Relaxed surfaces of GaTaTi2H (P4/mmm)

Miller indices refer to the conventional cell with roughly a = 4.2 Å, c = 3.9 Å. A slab's termination, or an adsorbate's site, needn't be the most stable one. Unless it was free, the lattice is the bulk crystal's, which may come from another functional.

A (100) slab (3 Ga, 3 H, 3 Ta and 6 Ti atoms, net moment 2 μB), relaxed in r2SCAN with the first 5 atoms held:
15
Lattice="3.8726 0 0 0 4.1698 0 0 0 25.3245" pbc="T T F"
Ga 0 0 11.62
Ti 1.936 2.085 11.62
Ti 1.936 0 13.705
Ta 0 2.085 13.705
H 1.936 2.085 13.705
Ti 1.936 2.085 7.382
Ga 0 0 7.575
Ta 0 2.085 9.51
Ti 1.936 0 9.569
H 1.936 2.085 9.573
Ga 0 0 15.779
Ti 1.936 2.085 15.756
Ta 0 2.085 17.731
Ti 1.936 0 17.798
H 1.936 2.085 18.602

A (111) slab (5 Ga, 5 H, 5 Ta and 10 Ti atoms, net moment 4.2 μB), relaxed in r2SCAN with the first 10 atoms held:
25
Lattice="5.6907 0 0 2.6354 5.0437 0 0 0 25.4567" pbc="T T F"
H 5.901 3.575 10.969
Ga 0.42 0.254 12.142
Ti 3.265 0.254 12.142
Ti 1.738 2.776 12.142
Ta 4.583 2.776 12.142
H 3.265 1.978 13.315
Ta 1.948 1.18 14.488
Ti 4.793 1.18 14.488
Ti 3.265 3.702 14.488
Ga 6.111 3.702 14.488
Ga 5.777 3.499 7.374
Ti 4.375 1.015 7.497
Ti 2.926 3.408 7.497
Ta 1.653 1.001 7.579
H 0.239 0.145 8.641
Ti 5.893 1.835 9.773
Ga 3.064 1.856 9.833
Ti 4.356 4.373 9.773
Ta 7.208 4.367 9.764
H 0.607 0.368 15.65
Ta 7.526 4.559 16.714
Ti 6.249 2.139 16.773
Ti 4.789 4.548 16.773
Ga 3.392 2.055 16.883
H 6.198 3.755 17.877

A (001) slab (3 Ga, 3 H, 3 Ta and 6 Ti atoms, net moment 2.5 μB), relaxed in r2SCAN with the first 5 atoms held:
15
Lattice="4.1698 0 0 0 4.1698 0 0 0 24.5815" pbc="T T F"
Ga 0 0 11.323
Ta 2.085 2.085 11.323
Ti 2.085 0 13.259
Ti 0 2.085 13.259
H 2.085 2.085 13.259
Ga 0 0 7.49
Ta 2.085 2.085 7.489
Ti 2.085 0 9.373
Ti 0 2.085 9.373
H 2.085 2.085 9.366
Ga 0 0 15.178
Ta 2.085 2.085 15.216
Ti 2.085 0 17.011
Ti 0 2.085 17.011
H 2.085 2.085 17.216

A (112) slab (7 Ga, 7 H, 7 Ta and 14 Ti atoms, net moment 3.5 μB), relaxed in r2SCAN with the first 15 atoms held:
35
Lattice="5.897 0 0 0 7.0549 0 0 0 25.4203" pbc="T T F"
Ti 1.474 1.956 10.687
Ti 4.423 1.956 10.687
H 0 0.724 11.496
Ga 0 4.252 11.496
Ta 2.949 4.252 11.496
Ti 1.474 6.547 12.306
Ti 4.423 6.547 12.306
Ta 0 1.787 13.115
Ga 2.949 1.787 13.115
H 2.949 5.314 13.115
Ti 1.474 4.082 13.924
Ti 4.423 4.082 13.924
H 0 2.85 14.733
Ga 0 6.377 14.733
Ta 2.949 6.377 14.733
Ti 1.499 6.89 7.59
Ti 4.398 6.89 7.59
Ga 0 2.093 8.221
H 0 5.544 8.216
Ta 2.949 1.953 8.322
Ti 1.457 4.4 9.102
Ti 4.44 4.4 9.102
H 2.949 3.193 9.869
Ta 0 6.685 9.865
Ga 2.949 6.676 9.916
Ti 1.511 1.605 15.467
Ti 4.386 1.605 15.467
Ga 2.949 3.92 16.345
Ta 0 3.812 16.385
H 2.949 7.024 16.554
Ti 1.44 6.074 17.16
Ti 4.457 6.074 17.16
Ga 0 1.286 17.747
Ta 2.949 1.47 17.657
H 0 4.987 17.956
